Relaxed surfaces of CVTi2N2 (I4/mmm)

Miller indices refer to the conventional cell with roughly a = 3.0 Å, c = 12.7 Å. A slab's termination, or an adsorbate's site, needn't be the most stable one. Unless it was free, the lattice is the bulk crystal's, which may come from another functional.

A (001) slab with H added as an adsorbate (12 C, 1 H, 24 N, 24 Ti and 12 V atoms, net moment 0.1 μB), relaxed in r2SCAN with the first 36 atoms held:
73
Lattice="2.9634 5.9322 0 -5.9267 5.9322 0 0 0 25.3888" pbc="T T F"
N 0 0.003 6.077
N -2.963 2.969 6.077
N 0 2.969 6.077
N -2.963 5.935 6.077
N 0 5.935 6.077
N -2.963 8.901 6.077
Ti -1.482 1.486 6.242
Ti -4.445 4.452 6.242
Ti -1.482 4.452 6.242
Ti 1.482 4.452 6.242
Ti -4.445 7.418 6.242
Ti -1.482 7.418 6.242
C -1.482 1.486 8.231
C -4.445 4.452 8.231
C -1.482 4.452 8.231
C 1.482 4.452 8.231
C -4.445 7.418 8.231
C -1.482 7.418 8.231
V 0 0.003 8.28
V -2.963 2.969 8.28
V 0 2.969 8.28
V -2.963 5.935 8.28
V 0 5.935 8.28
V -2.963 8.902 8.28
Ti -1.482 1.488 10.317
Ti -4.445 4.454 10.317
Ti -1.482 4.454 10.317
Ti 1.482 4.454 10.317
Ti -4.445 7.42 10.317
Ti -1.482 7.42 10.317
N 0 0.006 10.398
N -2.963 2.972 10.398
N 0 2.972 10.398
N -2.963 5.938 10.398
N 0 5.938 10.398
N -2.963 8.904 10.398
N -1.483 1.492 12.494
N -4.447 4.459 12.497
N -1.482 4.461 12.494
N 1.481 4.462 12.495
N -4.447 7.423 12.494
N -1.481 7.426 12.497
Ti 0.004 0.008 12.579
Ti -2.968 2.984 12.581
Ti -0.001 2.979 12.567
Ti -2.964 5.943 12.584
Ti -0.006 5.947 12.581
Ti -2.961 8.903 12.579
V -1.45 1.519 14.631
V -1.438 4.402 14.625
V 1.446 4.437 14.63
V -4.446 4.475 14.617
V -1.484 7.415 14.617
V -4.491 7.486 14.625
C -0.002 0.012 14.664
C -2.969 2.976 14.666
C -0.002 2.979 14.665
C -2.965 5.945 14.657
C -0.001 5.945 14.664
C -2.961 8.914 14.665
Ti -2.965 5.945 16.641
Ti -0.001 0.013 16.659
Ti -2.965 2.98 16.661
Ti -0.002 5.944 16.659
Ti -2.966 8.909 16.661
Ti -0.002 2.978 16.84
N -4.447 4.462 16.806
N -1.497 4.474 16.795
N 1.493 4.475 16.791
N -4.433 7.416 16.795
N -1.483 7.428 16.806
N 1.467 7.415 16.791
H -0.002 2.983 18.607

A (001) slab with H added as an adsorbate (12 C, 1 H, 24 N, 24 Ti and 12 V atoms, net moment 0.3 μB), relaxed in r2SCAN with the first 36 atoms held:
73
Lattice="2.9634 5.9322 0 -5.9267 5.9322 0 0 0 25.3888" pbc="T T F"
N 0 0.003 6.077
N -2.963 2.969 6.077
N 0 2.969 6.077
N -2.963 5.935 6.077
N 0 5.935 6.077
N -2.963 8.901 6.077
Ti -1.482 1.486 6.242
Ti -4.445 4.452 6.242
Ti -1.482 4.452 6.242
Ti 1.482 4.452 6.242
Ti -4.445 7.418 6.242
Ti -1.482 7.418 6.242
C -1.482 1.486 8.231
C -4.445 4.452 8.231
C -1.482 4.452 8.231
C 1.482 4.452 8.231
C -4.445 7.418 8.231
C -1.482 7.418 8.231
V 0 0.003 8.28
V -2.963 2.969 8.28
V 0 2.969 8.28
V -2.963 5.935 8.28
V 0 5.935 8.28
V -2.963 8.902 8.28
Ti -1.482 1.488 10.317
Ti -4.445 4.454 10.317
Ti -1.482 4.454 10.317
Ti 1.482 4.454 10.317
Ti -4.445 7.42 10.317
Ti -1.482 7.42 10.317
N 0 0.006 10.398
N -2.963 2.972 10.398
N 0 2.972 10.398
N -2.963 5.938 10.398
N 0 5.938 10.398
N -2.963 8.904 10.398
N -1.482 1.492 12.495
N -4.445 4.459 12.494
N -1.481 4.459 12.494
N 1.482 4.458 12.488
N -4.444 7.428 12.495
N -1.482 7.426 12.497
Ti -2.967 2.982 12.579
Ti -0.012 2.974 12.573
Ti -5.915 5.946 12.571
Ti -2.959 5.938 12.577
Ti -0.007 5.953 12.575
Ti -2.956 8.899 12.578
V 1.482 4.462 14.479
V -1.46 1.494 14.617
V -4.463 4.469 14.609
V -1.463 4.452 14.609
V -4.467 7.429 14.617
V -1.482 7.429 14.603
C -2.964 2.982 14.658
C 0.01 2.99 14.673
C -2.962 5.942 14.658
C 0.01 5.944 14.679
C 2.955 5.934 14.673
C -2.973 8.912 14.68
Ti -2.964 2.999 16.646
Ti -2.961 5.925 16.646
Ti -0.04 2.96 16.67
Ti -5.886 5.963 16.669
Ti -0.036 5.989 16.669
Ti -2.927 8.867 16.669
N -1.471 1.507 16.825
N -4.446 4.46 16.825
N -1.48 4.465 16.824
N -4.455 7.416 16.825
N -1.481 7.428 16.823
N 1.483 4.462 17.268
H 1.479 4.462 18.299

A (001) slab (12 C, 24 N, 24 Ti and 12 V atoms), relaxed in r2SCAN with the first 36 atoms held:
72
Lattice="2.9634 5.9322 0 -5.9267 5.9322 0 0 0 25.3888" pbc="T T F"
N 0 0.003 6.077
N -2.963 2.969 6.077
N 0 2.969 6.077
N -2.963 5.935 6.077
N 0 5.935 6.077
N -2.963 8.901 6.077
Ti -1.482 1.486 6.242
Ti -4.445 4.452 6.242
Ti -1.482 4.452 6.242
Ti 1.482 4.452 6.242
Ti -4.445 7.418 6.242
Ti -1.482 7.418 6.242
C -1.482 1.486 8.231
C -4.445 4.452 8.231
C -1.482 4.452 8.231
C 1.482 4.452 8.231
C -4.445 7.418 8.231
C -1.482 7.418 8.231
V 0 0.003 8.28
V -2.963 2.969 8.28
V 0 2.969 8.28
V -2.963 5.935 8.28
V 0 5.935 8.28
V -2.963 8.902 8.28
Ti -1.482 1.488 10.317
Ti -4.445 4.454 10.317
Ti -1.482 4.454 10.317
Ti 1.482 4.454 10.317
Ti -4.445 7.42 10.317
Ti -1.482 7.42 10.317
N 0 0.006 10.398
N -2.963 2.972 10.398
N 0 2.972 10.398
N -2.963 5.938 10.398
N 0 5.938 10.398
N -2.963 8.904 10.398
N -1.483 1.495 12.494
N -4.446 4.461 12.494
N -1.483 4.461 12.494
N 1.481 4.461 12.494
N -4.446 7.428 12.494
N -1.482 7.427 12.494
Ti -0.001 0.013 12.574
Ti -2.964 2.979 12.574
Ti -0.001 2.979 12.573
Ti -2.964 5.945 12.573
Ti -0.001 5.945 12.574
Ti -2.964 8.911 12.574
V -1.483 1.5 14.611
V -4.446 4.465 14.611
V -1.483 4.465 14.611
V 1.479 4.465 14.611
V -4.447 7.431 14.611
V -1.484 7.431 14.611
C -0.002 0.016 14.662
C -2.965 2.982 14.662
C -0.001 2.982 14.661
C -2.965 5.948 14.661
C -0.001 5.948 14.662
C -2.965 8.914 14.662
Ti -0.001 0.016 16.654
Ti -2.965 2.983 16.654
Ti -0.001 2.982 16.654
Ti -2.965 5.948 16.654
Ti -0.001 5.949 16.654
Ti -2.964 8.914 16.654
N -1.483 1.499 16.819
N -4.446 4.465 16.819
N -1.483 4.465 16.819
N 1.481 4.465 16.819
N -4.446 7.432 16.819
N -1.483 7.432 16.819
